Relaxed surfaces of PaMn2GaGe (I4mm)

Miller indices refer to the conventional cell with roughly a = 4.1 Å, c = 10.8 Å. A slab's termination, or an adsorbate's site, needn't be the most stable one. Unless it was free, the lattice is the bulk crystal's, which may come from another functional.

A (103) slab (8 Ga, 8 Ge, 16 Mn and 8 Pa atoms), relaxed in r2SCAN with the first 20 atoms held:
40
Lattice="4.0101 0 0 0 16.3578 0 0 0 25.0101" pbc="T T F"
Mn 2.005 4.824 10.467
Mn 0 13.003 10.467
Ga 2.005 2.318 10.706
Ga 0 10.497 10.706
Pa 0 -0.001 11.149
Pa 2.005 8.178 11.149
Ge 0 5.868 11.6
Ge 2.005 14.047 11.6
Mn 0 3.349 11.826
Mn 2.005 11.528 11.826
Mn 2.005 1.875 13.184
Mn 0 10.054 13.184
Ga 0 7.547 13.423
Ga 2.005 15.726 13.423
Pa 2.005 5.229 13.866
Pa 0 13.408 13.866
Ge 0 2.919 14.318
Ge 2.005 11.098 14.318
Mn 0 0.4 14.543
Mn 2.005 8.579 14.543
Ga 2.005 5.071 7.854
Mn 2.005 7.645 7.939
Ga 0 13.25 7.854
Mn 0 15.824 7.939
Pa 0 3.048 8.61
Pa 2.005 11.227 8.61
Ge 2.005 0.769 8.705
Ge 0 8.948 8.705
Mn 0 6.266 9.023
Mn 2.005 14.445 9.023
Mn 0 7.146 15.966
Mn 2.005 15.325 15.966
Ga 0 4.485 16.341
Ga 2.005 12.664 16.341
Pa 2.005 2.185 16.408
Pa 0 10.364 16.408
Ge 0 0.146 17.112
Mn 2.005 5.782 17.101
Ge 2.005 8.325 17.112
Mn 0 13.961 17.101

A (105) slab (12 Ga, 12 Ge, 24 Mn and 12 Pa atoms, net moment 3.6 μB), relaxed in r2SCAN with the first 26 atoms held:
60
Lattice="4.0101 0 0 0 22.91 0 0 0 28.9603" pbc="T T F"
Mn 2.005 4.848 11.992
Mn 0 16.303 11.992
Mn 0 3.093 12.962
Mn 2.005 14.548 12.962
Ge 0 5.593 13.341
Ge 2.005 17.049 13.341
Pa 2.005 7.945 13.45
Pa 0 19.4 13.45
Ga 0 10.302 13.57
Ga 2.005 21.757 13.57
Mn 2.005 1.338 13.932
Mn 0 12.793 13.932
Mn 2.005 11.039 14.903
Mn 0 22.494 14.903
Ge 0 2.084 15.281
Ge 2.005 13.539 15.281
Pa 2.005 4.435 15.39
Pa 0 15.89 15.39
Ga 0 6.793 15.51
Ga 2.005 18.248 15.51
Mn 0 9.284 15.873
Mn 2.005 20.739 15.873
Mn 2.005 7.529 16.843
Mn 0 18.984 16.843
Ge 2.005 10.029 17.221
Ge 0 21.484 17.221
Ga 0 20.389 7.797
Mn 0 0.119 8.293
Mn 2.005 21.566 9.084
Ge 2.005 1.299 9.293
Ga 2.005 5.689 9.509
Ga 0 17.216 9.494
Pa 0 3.509 9.76
Mn 2.005 8.179 10.207
Mn 0 19.719 10.2
Mn 0 6.589 10.932
Mn 2.005 18.057 11.016
Ge 0 9.259 11.266
Ge 2.005 20.591 11.421
Pa 0 0.009 11.509
Ga 0 13.774 11.463
Ga 2.005 2.319 11.638
Pa 2.005 11.531 11.686
Pa 2.005 0.853 17.133
Pa 0 12.383 17.444
Ga 2.005 14.756 17.477
Ga 0 3.1 17.628
Mn 2.005 17.221 17.783
Mn 0 5.78 17.885
Mn 2.005 4.183 18.672
Mn 0 15.552 18.779
Pa 2.005 20.158 18.921
Pa 0 8.815 19.036
Ge 2.005 6.664 19.272
Ge 0 18.048 19.321
Mn 0 12.219 19.556
Mn 2.005 13.574 19.716
Ga 2.005 10.875 19.811
Pa 2.005 16.418 20.819
Ge 0 14.286 21.047

A (001) slab (2 Ga, 2 Ge, 4 Mn and 2 Pa atoms, net moment 1.6 μB), relaxed in r2SCAN with the first 5 atoms held:
10
Lattice="4.0101 0 0 0 4.0101 0 0 0 25.3381" pbc="T T F"
Ge 0 0 10.813
Pa 2.005 2.005 12.046
Ga 0 0 13.292
Mn 2.005 0 14.814
Mn 0 2.005 14.814
Ga 2.005 2.005 7.537
Mn 2.005 0 9.244
Mn 0 2.005 9.253
Ge 2.005 2.005 16.474
Pa 0 0 17.222
